Relaxed structures: Ca3Co on amorphous SiO2

The learned potential PET-MAD made the oxide and the electrode by melting and quenching. DFT then relaxed the atoms toward forces of 0.1 eV/Å.

A periodic stack of oxide and electrode (Ca26Co8O68Si34), relaxed in r2SCAN:
136
Lattice="10.5 0 0 0 10.5 0 0 0 25.0715" pbc="T T T"
O 1.537 5.877 0.098
O 6.112 7.902 0.156
O 8.533 9.099 0.247
O 8.105 3.357 0.311
Si 4.697 8.711 0.319
Si 2.556 2.63 0.745
O 6.196 1.599 0.939
Si 7.477 8.136 1.004
O 1.445 8.354 1.169
Si 7.574 2.298 1.448
O 8.279 6.754 1.413
O 1.851 1.446 1.575
O 8.694 1.17 1.792
O 3.147 3.711 1.805
O 4.432 8.957 1.905
O 6.966 8.673 2.453
O 10.205 9.522 2.641
Si 1.215 8.878 2.692
O 7.201 3.075 2.851
Si 8.446 6.408 2.97
Si 9.416 0.406 3.054
Si 5.507 9.074 3.107
Si 1.66 1.185 3.16
O 2.099 10.118 3.322
Si 3.275 3.661 3.408
O 9.431 5.165 3.499
O 0.119 1.375 3.596
O 1.669 7.587 3.609
O 5.757 0.015 3.745
O 7.008 6.134 3.708
O 4.803 3.478 3.855
O 2.503 2.327 3.973
O 2.669 5.048 3.985
O 9.263 7.457 3.979
O 8.37 0.191 4.236
Si 6.323 3.089 4.208
O 4.928 8.118 4.28
Si 2.115 6.423 4.641
Si 9.755 6.127 4.835
Si 6.894 0.142 5.02
O 6.543 1.813 5.181
Si 7.04 5.764 5.299
O 6.71 4.188 5.381
O 0.731 6.046 5.442
O 3.223 6.871 5.753
Si 4.672 7.665 5.805
O 8.553 5.928 5.935
O 5.982 6.668 6.122
O 4.638 8.594 7.101
Ca 6.545 2.546 7.405
Ca 2.732 3.056 7.419
Ca 6.984 8.751 7.633
Ca 10.107 0.732 7.942
Ca 3.117 6.844 8.648
Ca 3.964 10.312 8.757
Ca 10.301 4.676 9.281
Co 4.462 2.423 9.537
Co 3.135 4.259 9.805
Ca 5.993 4.863 10.249
Ca 10.181 8.531 10.544
Ca 7.383 1.304 10.603
Ca 1.825 1.982 10.915
Co 4.717 1.319 11.461
Ca 6.406 8.512 11.473
Co 4.094 3.649 11.678
Ca 2.068 5.569 12.21
Ca 3.098 9.376 12.566
Co 5.838 2.76 12.684
Ca 8.684 3.993 12.892
Ca 5.451 5.485 13.886
Ca 10.266 0.757 14.015
Ca 9.199 7.402 14.122
Ca 3.604 2.325 14.268
Ca 6.7 0.409 14.454
Co 6.614 3.094 14.61
Co 8.53 2.866 15.592
Co 8.188 5.055 15.629
Ca 0.436 4.197 15.732
Ca 2.455 8.876 16.633
Ca 6.297 7.385 16.794
Ca 6.393 3.608 17.36
Ca 9.377 0.976 17.647
Ca 9.715 7.138 17.621
O 3 0.079 17.869
O 1.098 8.224 18.393
O 7.54 0.307 18.89
Si 4.389 8.542 18.895
O 2.742 2.433 19.046
Si 7.71 9.025 18.988
O 4.601 4.407 19.06
O 9.394 9.181 19.096
Si 2.499 0.798 19.168
O 5.264 7.028 19.262
O 0.928 0.276 19.447
O 5.423 2.078 19.391
O 5.332 9.9 19.423
Si 0.479 9.167 19.524
Si 6.228 0.7 19.783
Si 4.085 2.991 19.765
Si 4.929 5.686 20.067
O 3.389 8.535 20.263
O 7.256 8.619 20.543
O 3.315 0.583 20.602
O 6.15 5.114 21.037
O 3.6 5.818 21.014
O 0.537 8.631 21.067
O 6.909 1.023 21.251
O 3.768 3.276 21.335
Si 3.606 9.68 21.391
Si 6.455 8.57 21.94
O 5.109 9.525 22.039
Si 3.453 4.661 22.156
O 5.883 7.157 22.453
O 2.431 9.676 22.535
Si 6.074 5.573 22.624
Si 0.953 8.996 22.587
Si 7.229 1.635 22.713
O 8.116 2.997 22.695
O 1.985 4.717 22.826
O 7.663 8.861 22.959
O 4.684 4.918 23.212
O 10.213 9.808 23.276
O 5.794 1.843 23.426
O 7.343 5.233 23.577
O 1.137 7.74 23.588
O 8.102 0.725 23.735
Si 8.685 9.73 23.82
Si 8.414 4.043 23.92
O 9.947 4.621 23.876
Si 1.057 4.67 24.172
O 4.863 10.184 24.739
Si 5.163 1.276 24.798
O 3.504 7.796 24.793
O 3.765 2.055 24.943
O 1.418 3.282 24.903
Si 1.917 7.452 24.978

A periodic stack of oxide and electrode (Ca26Co8O68Si34), relaxed in r2SCAN:
136
Lattice="10.5 0 0 0 10.5 0 0 0 25.7914" pbc="T T T"
O 1.359 5.901 0.235
O 2.691 3.676 0.558
O 5.374 9.036 0.897
O 10.303 7.875 1
Si 6.683 8.141 1.057
O 7.978 9.1 1.145
Si 4.221 10.077 1.256
Si 0.609 6.571 1.506
O 10.111 10.454 1.75
Si 9.438 8.99 1.81
O 3.055 9.168 1.915
O 1.706 1.582 2.03
Si 2.463 3.021 2.025
O 10.099 5.441 2.129
O 4.88 0.711 2.186
O 9.93 2.684 2.366
O 6.522 7.25 2.41
Si 0.18 1.228 2.558
O 1.631 7.083 2.688
O 3.823 2.967 2.908
O 1.593 4.053 2.969
Si 10.436 4.104 2.988
Si 2.816 8.12 3.114
O 9.272 8.411 3.306
O 4.084 7.076 3.371
Si 4.713 1.666 3.467
Si 5.633 7.566 3.741
O 6.08 2.368 3.942
O 0.09 0.804 4.103
O 5.683 9.089 4.309
O 2.609 8.991 4.436
O 9.976 4.231 4.509
O 3.892 0.895 4.603
Ca 3.446 4.933 4.597
O 7.436 4.483 4.949
Si 9.233 8.186 4.892
O 6.102 6.909 5.149
Si 6.372 3.266 5.297
O 9.299 6.6 5.266
Si 8.885 4.994 5.451
O 10.479 9.001 5.548
Si 3.165 10.187 5.451
Si 0.277 0.147 5.588
O 7.947 8.836 5.609
O 4.955 3.871 5.803
Si 6.284 8.518 5.887
O 1.805 0.392 5.994
O 7.094 2.283 6.336
O 9.831 0.793 6.684
O 3.962 9.625 6.67
O 9.216 4.709 7.004
Ca 0.452 6.345 7.388
Ca 8.509 9.851 7.775
Ca 10.079 2.636 7.884
Ca 4.099 3.565 7.946
Si 6.897 2.002 8.027
Ca 5.022 9.563 8.505
Ca 7.761 4.95 8.889
Ca 1.568 8.821 10.616
Ca 7.031 1.571 10.701
Ca 1.201 5.105 10.834
Ca 8.441 7.894 11.153
Ca 3.322 2.084 11.737
Ca 5.056 5.481 11.886
Co 2.645 7.046 12.641
Ca 5.119 9.443 12.717
Ca 8.264 4.03 13.003
Co 2.659 4.967 13.213
Co 5.837 2.448 13.26
Co 4.121 3.64 14.048
Ca 0.321 6.557 13.994
Ca 8.496 0.272 14.116
Ca 2.094 9.74 14.232
Co 4.208 1.359 14.515
Ca 1.479 2.889 14.829
Co 6.171 4.275 14.78
Ca 7.224 7.229 15.155
Co 6.634 1.954 15.267
Ca 3.729 6.473 15.261
Co 5.713 10.466 15.317
Ca 8.414 3.711 16.586
Ca 4.719 3.099 16.819
Ca 0.14 8.336 17.216
Ca 3.939 10.15 17.381
Ca 7.215 0.002 17.599
O 10.467 3.119 18.501
O 8.215 4.473 19.08
O 5.592 10.117 19.101
O 5.69 5.795 19.396
Si 3.488 2.08 19.506
Si 9.746 4.152 19.583
O 10.305 8.26 19.646
O 0.013 0.539 19.713
O 4.255 3.594 19.726
Si 0.423 2.122 19.827
Si 7.188 5.441 19.961
O 10.436 5.583 19.966
O 1.955 2.326 20.179
O 8.118 6.724 20.322
Si 5.002 4.749 20.541
Si 9.729 6.94 20.502
Si 0.045 9.659 20.57
Si 5.072 10.35 20.584
O 4.166 1.192 20.742
O 9.939 3.064 20.787
O 4.084 9.099 21.041
O 6.542 4.495 21.155
O 1.436 9.444 21.353
O 9.195 9.614 21.493
O 6.268 0.004 21.706
O 4.043 5.348 21.682
O 10.011 7.289 22.077
Si 2.835 8.961 22.051
O 2.724 7.421 22.564
Si 9.105 8.511 22.721
O 10.411 1.449 22.862
Si 3.753 6.242 23
O 7.709 7.776 23.049
Si 6.298 0.282 23.297
O 3.09 9.861 23.358
O 5.166 6.898 23.477
O 7.782 0.864 23.726
O 5.016 1.199 23.743
Si 9.39 0.62 23.907
O 9.602 9.476 23.946
Si 6.393 7.804 24.008
O 2.335 1.731 24.055
Si 0.772 2.138 24.125
O 6.021 9.375 24.07
Si 3.537 0.655 24.198
O 3.083 5.296 24.159
O 0.876 3.745 24.44
O 10.197 1.373 25.162
Si 2.011 4.658 25.206
O 6.784 7.26 25.491
O 3.602 0.28 25.756

A periodic stack of oxide and electrode (Ca26Co8O68Si34), relaxed in r2SCAN:
136
Lattice="10.5 0 0 0 10.5 0 0 0 25.5494" pbc="T T T"
O 0.802 1.597 0.003
Si 2.809 5.005 0.206
Si 1.37 9.095 0.41
O 1.28 5.122 0.765
Si 0.142 6.283 0.817
O 0.909 7.683 0.987
Si 3.837 2.538 1.335
O 3.73 4.17 1.257
O 6.01 7.989 1.465
Si 1.138 1.246 1.564
O 1.437 10.15 1.626
O 2.463 2.03 2.03
O 9.57 6.209 2.022
O 5.158 1.98 2.06
O 10.312 1.599 2.425
O 6.682 10.293 2.649
Si 6.483 8.683 2.857
Si 5.911 1.139 3.226
O 7.871 7.914 3.3
Si 8.991 6.739 3.443
Si 10.258 1.776 4.035
O 6.932 2.097 4.017
O 5.31 8.515 3.982
O 8.396 5.427 4.197
O 4.807 0.592 4.27
O 10.156 3.37 4.308
O 10.252 7.263 4.365
O 1.11 1.034 4.486
O 1.887 5.629 4.716
O 3.668 3.437 4.84
O 2.861 9.557 4.829
O 9.087 1.082 4.934
Si 4.496 9.629 4.905
Si 9.162 4.346 5.145
Si 3.184 4.922 5.44
Si 0.664 6.428 5.428
Si 7.617 1.816 5.53
Si 1.867 0.112 5.56
O 4.321 5.928 5.803
O 8.112 3.421 5.95
O 10.17 5.25 6.091
Si 3.491 2.704 6.32
O 2.712 1.243 6.418
O 4.943 9.438 6.42
O 0.826 9.799 6.498
O 1.208 7.187 6.735
O 2.571 4.047 6.813
Ca 5.56 7.342 6.813
Ca 9.081 9.977 6.801
O 4.761 2.453 7.224
Si 1.13 8.567 7.887
Ca 4.237 0.335 8.119
Ca 1.098 5.125 8.188
Ca 6.603 3.184 8.306
Ca 8.614 6.902 9.299
Ca 9.902 2.31 10.045
Ca 6.998 10.063 10.163
Ca 3.561 7.873 10.337
Co 8.551 4.498 10.628
Co 5.592 1.744 10.794
Ca 3.02 2.619 10.803
Ca 0.737 9.483 10.805
Co 7.449 2.698 11.113
Co 4.239 0.149 11.166
Ca 5.89 5.042 11.452
Ca 0.806 5.598 11.758
Co 2.869 10.089 12.714
Ca 8.764 7.494 13.032
Co 2.176 8.035 12.988
Ca 8.529 0.582 13.064
Ca 5.223 8.734 13.306
Ca 5.179 1.869 13.521
Ca 8.641 4.03 13.458
Co 0.515 9.465 13.703
Ca 1.311 1.664 14.105
Ca 3.111 5.577 14.307
Co 0.657 7.251 14.367
Ca 2.533 8.915 15.631
Ca 6.583 6.092 16.037
Ca 9.362 9.248 15.997
Ca 10.358 5.536 16.486
Ca 7.625 2.225 16.645
Si 9.484 0.588 18.571
O 10.096 2.213 18.703
O 6.715 2.258 18.738
O 0.187 10.025 19.143
O 0.774 4.613 19.398
O 0.357 7.283 19.394
Ca 7.073 4.241 19.621
O 5.832 10.386 19.793
O 8.412 0.593 19.874
Si 6.889 1.139 19.87
Si 0.015 3.21 19.874
Si 0.211 8.762 20.143
Si 0.925 6.015 20.253
O 2.441 6.416 20.696
O 9.217 3.768 20.816
O 4.122 8.516 20.799
O 0.97 2.399 20.903
O 9.307 8.692 20.914
Si 5.396 9.473 21.068
O 1.499 8.813 21.155
O 6.617 1.916 21.322
Si 2.786 7.848 21.431
O 6.67 8.53 21.461
O 0.046 5.831 21.62
Si 8.177 8.75 22.034
O 5.012 0.054 22.238
Si 9.685 4.584 22.206
Si 0.899 2.258 22.511
Si 5.726 1.479 22.619
O 8.155 10.151 22.827
O 0.056 0.996 23.036
O 4.764 2.733 22.955
O 0.148 3.604 23.05
O 3.003 7.572 23.009
O 2.364 2.028 23.088
O 8.434 5.07 23.107
O 8.563 7.626 23.105
O 6.51 1.218 24.012
Si 3.489 2.763 23.957
Si 8.493 6.386 24.1
Si 7.653 0.126 24.294
O 2.927 4.233 24.325
Si 3.567 7.765 24.512
O 5.142 8.073 24.456
Si 10.383 0.651 24.605
O 0.288 9.603 24.858
O 8.854 0.882 25.045
O 9.842 6.229 24.962
O 7.235 6.636 25.086
O 2.808 8.99 25.234
O 7.256 9.345 25.183
O 3.852 2.003 25.339
O 3.378 6.474 25.457
Si 6.408 7.999 25.45

A periodic stack of oxide and electrode (Ca26Co8O68Si34), relaxed in r2SCAN:
136
Lattice="10.5 0 0 0 10.5 0 0 0 25.0258" pbc="T T T"
Si 1.701 2.425 0.129
O 3.556 8.84 0.175
Si 7.545 4.123 0.309
O 6.203 5.039 0.401
O 0.292 3.016 0.697
O 8.849 4.86 0.932
Si 4.766 5.553 0.97
O 8.636 9.318 1.081
O 2.781 2.481 1.304
O 7.291 2.812 1.254
O 0.873 5.465 1.443
Si 10.251 4.303 1.508
O 4.808 7.012 1.682
Si 3.693 8.203 1.677
O 4.2 4.512 2.077
O 2.264 7.591 2.117
O 10.134 7.572 2.392
O 5.077 2.07 2.471
Si 3.746 3.002 2.47
Si 0.996 6.702 2.486
Si 9.37 8.986 2.473
Si 6.618 2.482 2.677
O 4.128 9.387 2.656
O 10.397 10.102 3.033
O 10.044 3.963 3.098
O 7.464 1.33 3.475
O 8.17 8.967 3.565
O 6.622 3.744 3.73
O 7.354 6.437 3.849
O 3.013 2.955 3.915
O 1.046 5.986 3.962
Si 7.189 7.99 4.342
Si 4.309 9.313 4.277
Si 0.127 4.718 4.419
O 5.77 8.61 4.525
O 1.304 1.067 4.595
Si 0.21 10.383 4.617
O 4.471 0.375 4.76
Si 7.922 1.197 5.022
O 3.218 8.484 5.011
Si 2.013 2.429 5.096
O 9.327 0.525 5.294
O 0.926 3.643 5.314
Si 6.626 3.569 5.34
O 9.391 5.302 5.313
Si 7.947 5.987 5.32
O 0.329 9.096 5.543
O 7.987 2.697 5.719
O 5.405 2.645 5.838
O 6.813 0.42 5.934
O 7.871 7.564 5.858
Si 5.256 1.01 6.009
O 6.863 5.003 6.042
O 2.657 2.175 6.566
Ca 2.022 8.226 6.721
Ca 9.087 9.183 7.092
O 4.561 0.605 7.391
Si 2.712 0.723 7.665
Ca 8.659 2.835 8.236
Ca 2.111 3.36 8.788
Ca 4.995 10.04 9.31
Ca 0.993 10.293 9.77
Ca 10.492 6.605 10.004
Ca 6.977 6.129 10.459
Ca 3.529 6.573 10.533
Ca 5.684 2.934 11.276
Ca 7.976 10.429 11.515
Ca 9.429 3.35 11.781
Ca 2.964 0.93 12.438
Ca 5.241 8.517 12.757
Co 5.336 5.419 12.985
Ca 2.459 4.456 13.144
Co 7.161 4.303 13.485
Ca 8.426 7.262 13.586
Co 5.371 0.971 13.733
Co 7.403 2.098 13.705
Ca 1.671 7.955 13.762
Co 5.091 3.179 13.949
Co 7.067 10.238 14.226
Co 3.98 6.317 14.418
Ca 9.694 0.414 14.616
Ca 9.505 4.139 15.136
Co 4.043 4.329 15.611
Ca 2.798 1.864 15.756
Ca 6.232 5.75 15.844
Ca 4.796 9.157 15.887
Ca 6.402 2.049 16.264
Ca 2.271 6.064 16.972
Si 4.13 3.72 17.645
O 7.474 5.491 17.738
Ca 8.976 7.15 17.665
O 5.52 3.803 18.632
O 2.796 3.432 18.669
Si 6.963 4.497 18.896
O 8.056 3.244 18.955
O 0.085 3.965 19.142
O 2 5.794 19.372
Si 1.683 4.226 19.57
O 10.022 1.473 19.755
Si 9.442 2.981 19.797
O 8.673 7.209 20.062
Si 10.066 8.174 20.245
O 1.558 10.046 20.171
O 6.821 5.368 20.29
Ca 2.347 7.949 20.269
Si 0.26 0.31 20.667
O 9.587 9.641 20.888
O 1.645 3.449 21.033
Si 7.642 6.498 21.099
O 8.949 3.334 21.314
O 0.336 7.448 21.647
O 6.786 7.75 21.693
O 0.545 1.051 22.136
O 8.418 5.761 22.307
O 2.503 5.262 22.43
Si 1.527 3.973 22.542
Si 8.957 4.26 22.626
O 5.01 9.555 22.785
O 3.371 7.562 22.86
O 0.022 4.356 23.036
Si 6.401 8.647 22.967
Si 0.421 7.855 23.222
O 1.213 9.271 23.291
Si 0.657 0.268 23.534
Si 2.72 6.271 23.633
O 7.474 9.595 23.655
O 2.162 3.175 23.797
O 7.981 3.709 23.821
Si 4.285 8.507 23.815
O 9.501 8.045 23.964
O 1.269 6.797 24.112
O 5.694 7.69 24.104
O 9.687 0.213 24.197
Si 8.818 9.413 24.509
O 1.585 0.898 24.683
O 3.664 5.694 24.796

A periodic stack of oxide and electrode (Ca26Co8O68Si34), relaxed in r2SCAN:
136
Lattice="10.5 0 0 0 10.5 0 0 0 25.4935" pbc="T T T"
O 6.083 4.372 0.109
Si 1.133 6.019 0.265
O 1.732 1.73 0.41
O 4.711 8.345 0.501
O 7.826 10.003 0.452
Si 0.826 3.093 0.602
O 1.412 4.558 0.93
O 1.177 9.672 0.917
O 0.626 7.103 1.365
Si 5.989 5.212 1.49
O 4.509 5.884 1.505
O 7.221 6.308 1.669
O 10.226 2.816 1.764
Si 4.281 7.468 1.801
Si 1.307 8.448 1.977
Si 7.936 10.413 2.005
O 6.971 1.238 2.208
O 2.823 7.983 2.244
O 9.467 0.231 2.425
O 6.462 4.417 2.852
O 9.159 4.922 2.927
O 7.437 9.214 3.002
Si 7.669 5.58 3.114
O 5.222 7.68 3.087
Si 9.919 3.547 3.181
O 5.114 10.242 3.203
Si 5.894 1.15 3.415
O 0.64 8.998 3.366
Si 5.974 8.947 3.687
Si 10.469 10.448 3.675
O 4.718 2.18 3.84
O 1.165 1.072 3.878
O 0.871 3.694 3.948
O 9.026 2.601 4.176
O 7.58 6.4 4.443
O 6.811 1.012 4.77
Si 1.337 2.404 4.822
O 9.591 0.153 5.055
O 5.937 8.832 5.317
Si 4.213 1.89 5.383
Si 9.314 1.708 5.513
O 2.777 2.617 5.501
O 4.113 0.312 5.75
O 0.255 2.293 6.077
Si 6.66 1.411 6.339
O 5.398 2.468 6.396
Ca 7.238 7.062 6.405
Si 4.948 9.57 6.57
O 8.182 1.91 6.668
O 6.265 0.098 7.208
Ca 0.787 4.282 8.058
Ca 3.797 7.222 8.566
Ca 0.03 7.861 8.756
Ca 6.628 9.671 9.3
Ca 4.564 3.564 9.666
Co 2.234 5.523 9.918
Ca 8.537 2.43 10.297
Ca 7.725 6.169 10.508
Ca 2.671 10.11 10.635
Co 0.104 5.665 10.656
Co 1.499 7.418 10.946
Ca 1.41 3.26 11.373
Co 9.409 4.335 11.919
Ca 9.817 9.19 12.043
Ca 3.824 6.383 12.162
Ca 6.068 0.559 12.661
Ca 6.965 4.035 13.44
Ca 0.185 5.997 13.629
Ca 9.71 1.974 13.926
Ca 3.391 2.339 14.154
Ca 2.648 9.296 14.253
Ca 6.771 8.134 14.539
Co 7.429 0.503 15.241
Co 5.12 0.005 15.313
Co 5.783 2.125 15.364
Ca 5.017 4.746 16.215
Ca 9.666 9.806 16.439
Co 6.572 9.853 16.987
Ca 7.931 2.162 17.327
Ca 4.254 8.25 17.36
Ca 4.228 1.201 17.527
Ca 7.713 7.212 18.058
O 9.442 3.968 18.343
O 1.153 5.72 18.511
O 1.616 3.055 18.65
Si 0.537 4.246 18.851
O 2.446 8.155 19.348
O 2.614 0.656 19.407
Si 9.891 0.622 19.566
Si 1.743 6.671 19.744
O 0.382 9.731 19.651
Ca 6.863 9.828 19.791
Si 8.921 4.365 19.907
O 8.6 5.937 19.883
Si 1.859 2.061 19.959
Si 1.959 9.669 19.959
O 8.445 8.321 20.206
O 10.473 4.258 20.437
O 2.892 5.668 20.381
O 0.449 1.574 20.519
O 7.638 3.618 20.502
O 0.438 7.091 20.603
O 8.66 0.471 20.768
Si 9.303 7.143 20.81
O 2.677 2.995 21.008
O 5.011 3.968 21.109
Si 3.432 4.413 21.311
O 2.431 9.762 21.502
Si 6.439 3.362 21.618
O 6.641 1.739 21.859
Si 8.123 1.051 22.167
O 9.109 6.698 22.353
O 9.173 2.138 22.735
O 3.11 4.983 22.81
O 2.302 7.646 22.932
O 6.71 4.079 23.021
Si 2.602 9.256 23.02
O 7.987 10.399 23.282
Si 3.132 6.399 23.607
O 4.112 9.404 23.612
O 4.677 6.854 23.755
Si 9.214 6.651 23.962
O 1.668 10.203 23.95
O 6.554 8.538 24.145
Si 9.458 2.246 24.32
Si 5.014 8.303 24.411
Si 7.274 4.232 24.527
O 8.125 5.599 24.515
O 0.123 6.088 24.504
O 9.065 8.19 24.478
Si 7.907 9.319 24.495
O 0.136 3.291 24.632
O 10.017 0.823 24.932
O 8.097 2.879 24.941
O 2.575 6.357 25.119
Si 1.051 0.344 25.311

A periodic stack of oxide and electrode (Ca26Co8O68Si34), relaxed in r2SCAN:
136
Lattice="10.5 0 0 0 10.5 0 0 0 24.4099" pbc="T T T"
Si 6.549 5.494 0.146
Si 3.649 6.439 0.287
O 8.874 3.257 0.36
O 5.221 6.281 0.529
O 5.358 10.17 0.627
O 2.894 5.032 0.67
Si 4.027 0.605 0.822
O 7.899 10.35 0.759
Si 0.235 7.641 0.93
O 0.572 6.053 1.01
O 9.11 7.718 0.953
O 2.757 10.153 1.081
O 0.81 3.373 1.271
O 3.195 7.554 1.341
O 7.545 5.488 1.431
Si 1.506 4.839 1.488
Si 9.787 2.894 1.641
O 4.09 1.696 2.043
Si 8.257 6.82 2.002
Si 2.575 8.864 2.046
O 9.641 1.313 2.069
O 0.973 8.499 2.117
Si 8.209 0.502 2.215
O 7.166 1.692 2.588
O 7.078 7.667 2.692
O 9.255 3.82 2.859
O 1.718 4.909 3.107
O 9.411 6.522 3.107
O 5.535 3.593 3.286
O 3.341 9.279 3.396
O 8.041 9.942 3.448
Si 4.334 2.455 3.451
Si 6.648 2.505 3.88
Si 7.217 8.609 4.001
O 2.961 2.884 4.206
Si 1.752 3.967 4.423
O 5.346 1.623 4.538
Si 9.288 3.791 4.471
O 5.729 8.775 4.598
Si 9.461 6.738 4.695
O 7.9 2.95 4.83
O 0.32 3.239 4.774
O 3.285 7.292 4.903
Si 4.013 8.878 4.892
O 8.314 7.857 5.033
O 9.165 5.223 5.245
O 0.472 7.213 5.179
O 2.037 5.025 5.642
Si 2.021 6.68 5.68
Ca 4.257 1.067 6.939
Ca 0.644 9.059 6.935
O 2.001 7.118 7.224
Ca 1.965 4.834 8.289
Ca 7.987 0.503 8.774
Ca 3.466 7.885 8.851
Ca 5.729 4.225 9.315
Ca 1.287 1.169 9.524
Co 3.475 2.72 9.481
Ca 9.652 7.675 10.129
Co 3.581 5.707 10.745
Ca 4.932 0.796 10.84
Co 2.017 3.89 10.849
Ca 9.745 4.019 11.032
Co 1.39 6.02 11.051
Co 4.072 3.516 11.541
Ca 5.892 7.316 11.59
Ca 2.142 8.461 12.08
Ca 8.556 0.312 12.762
Ca 1.955 1.951 12.955
Ca 6.646 4.095 13.157
Co 4.652 2.421 13.309
Ca 2.823 5.311 13.583
Ca 9.532 6.985 13.823
Ca 4.957 9.806 14.4
Co 3.698 1.578 15.111
Co 4.521 3.797 15.072
Ca 9.788 3.371 15.283
Ca 1.529 10.218 15.647
Ca 5.791 6.154 16.198
Ca 6.147 2.163 16.323
Ca 8.251 9.743 16.516
Ca 2.771 3.326 17.148
Ca 1.284 6.597 17.189
O 7.316 0.841 17.803
O 1.869 4.918 18.576
Ca 3.969 9.295 18.704
O 9.389 2 18.759
Si 7.04 8.547 18.931
Si 7.822 1.61 19.094
O 1.737 2.062 19.08
O 6.295 7.055 19.12
O 4.301 2.694 19.309
O 6.922 2.983 19.272
Si 0.176 2.25 19.684
O 5.821 9.603 19.958
Si 5.591 3.362 20.099
Si 1.451 4.716 20.115
Si 1.552 7.624 20.137
Si 2.955 2.361 20.179
O 0.091 3.778 20.204
O 5.364 4.946 20.206
O 7.987 8.739 20.35
O 7.69 0.858 20.546
Si 6.214 6.282 20.545
O 3.228 7.822 20.529
O 0.178 1.086 20.78
O 2.526 3.723 20.935
O 1.253 6.122 20.861
O 7.697 5.825 21.023
Si 7.075 9.918 21.016
O 3.293 1.062 21.074
O 0.94 8.648 21.297
O 5.533 2.764 21.612
O 5.459 7.222 21.646
Si 3.984 7.84 21.98
O 7.967 3.079 22.315
O 9.329 7.489 22.291
Si 0.19 0.837 22.361
Si 8.543 6.125 22.378
Si 3.174 0.358 22.545
Si 10.435 8.598 22.546
O 3.902 9.406 22.471
O 6.814 9.853 22.638
O 9.723 10.08 22.691
O 9.595 4.946 22.814
O 1.615 0.33 22.887
Si 6.481 2.888 22.917
O 10.399 2.287 23.002
Si 9.268 3.411 23.203
O 3.37 6.91 23.164
O 7.393 6.324 23.482
O 3.806 1.258 23.747
O 6.499 1.605 23.846
O 6.085 4.095 23.906
O 0.714 8.246 23.926
Si 6.667 0.04 24.123

A periodic stack of oxide and electrode (Ca26Co8O68Si34), relaxed in r2SCAN:
136
Lattice="10.5 0 0 0 10.5 0 0 0 26.0025" pbc="T T T"
O 2.104 7.181 0.219
O 5.369 5.145 0.357
Si 3.277 8.223 0.635
Si 5.026 3.614 0.76
O 9.178 3.558 0.761
O 6.478 2.894 0.9
Si 5.883 6.57 0.932
Si 0.076 4.386 0.953
O 1.385 3.447 1.166
O 4.558 7.437 1.225
O 7.724 9.492 1.272
Si 7.939 2.937 1.63
O 2.85 9.238 1.798
O 8.323 1.439 2.035
O 4.003 3.501 2.03
O 2.463 1.266 2.117
Si 2.487 2.877 2.213
O 10.388 5.334 2.248
O 6.781 6.271 2.256
Si 8.19 10.408 2.522
O 7.748 3.86 2.946
Si 2.672 10.374 2.923
O 9.628 9.882 2.97
Si 7.327 5.327 3.457
O 0.216 7.579 3.537
O 2.017 3.289 3.693
Si 10.25 6.052 3.681
O 7.179 10.309 3.781
O 3.922 0.11 3.936
O 1.488 9.9 3.899
Si 0.08 9.122 4.027
O 8.661 5.988 4.142
O 4.701 7.4 4.359
O 6.085 5.112 4.5
O 0.724 5.323 4.759
Si 1.953 4.281 4.95
O 3.4 5.057 5.022
Si 4.761 5.888 5.005
Si 7.035 10.345 5.406
Si 4.131 0.232 5.542
O 10.048 9.101 5.538
O 5.677 0.701 5.747
Si 5.131 8.095 5.805
O 6.63 8.747 5.83
O 8.317 0.305 6.21
O 4.054 9.22 6.22
O 0.33 1.069 6.291
O 3.035 1.115 6.305
O 1.713 3.395 6.263
O 5.11 6.576 6.521
Si 1.637 1.859 6.82
Si 9.872 10.225 6.858
Ca 8.434 7.533 7.315
O 1.687 1.873 8.437
Ca 5.5 5.298 8.498
Co 9.932 9.282 8.839
Ca 2.436 10.257 9.05
Ca 1.102 7.004 9.199
Ca 9.93 1.39 9.419
Co 7.081 6.721 9.996
Ca 6.908 9.58 10.021
Ca 2.473 3.284 10.122
Co 8.982 7.729 10.085
Ca 9.072 4.866 10.231
Ca 4.299 7.067 11.307
Ca 6.273 2.77 11.574
Ca 10.492 9.277 11.863
Ca 7.538 6.681 12.704
Ca 3.532 0.334 12.79
Ca 0.411 2.335 13.463
Ca 0.809 6.153 13.59
Ca 7.332 10.347 13.795
Ca 3.891 4.028 14.014
Co 5.282 1.595 14.671
Ca 4.521 8.051 15.033
Co 2.833 1.73 15.097
Ca 7.393 3.301 15.246
Co 4.04 0.12 16.006
Ca 1.188 10.02 16.066
Ca 8.391 7.158 16.228
Co 4.589 2.359 16.649
Ca 6.411 0.169 17.186
Ca 1.751 3.134 17.16
Ca 5.028 5.102 17.314
Co 3.303 0.831 17.999
O 1.028 8.738 17.997
O 9.313 7.151 18.373
Ca 3.23 8.784 18.623
Si 10.416 8.302 19
O 0.818 2.423 19.268
O 10.324 4.757 19.304
Si 1.998 1.194 19.693
Ca 4.809 2.228 19.651
Si 9.675 6.171 19.672
O 9.585 9.428 19.814
Si 0.013 3.423 20.215
O 0.344 7.196 20.187
O 9.03 2.957 20.581
O 8.397 6.005 20.623
O 0.91 0.451 20.914
O 2.862 2.254 20.927
O 6.599 2.513 21.233
Si 10.029 10.173 21.197
O 8.697 0.571 21.55
Si 8.183 2.063 21.589
O 0.775 3.684 21.633
O 3.517 7.41 21.641
O 6.317 7.351 21.603
O 3.147 4.768 21.839
Si 2.329 3.357 21.972
Si 7.561 6.363 21.951
Si 4.965 7.652 22.431
O 6.899 4.995 22.498
O 10.066 9.175 22.493
Si 6.612 3.434 22.654
Si 3.185 6.137 22.688
O 8.54 7.052 23.026
O 8.003 2.683 23.113
O 5.095 9.105 23.083
O 5.237 3.167 23.389
O 2.607 2.843 23.492
O 4.599 6.439 23.499
O 1.951 6.185 23.712
Si 9.398 8.281 23.665
O 4.191 0.812 24.044
Si 4.02 2.399 24.137
Si 4.733 9.866 24.465
O 0.064 7.7 24.61
O 8.42 9.116 24.662
Si 1.133 6.591 25.06
O 3.613 9.046 25.281
O 6.062 9.972 25.367
O 0.36 5.297 25.648
O 4.124 2.877 25.654
Si 7.284 8.999 25.809
O 6.797 7.437 25.904
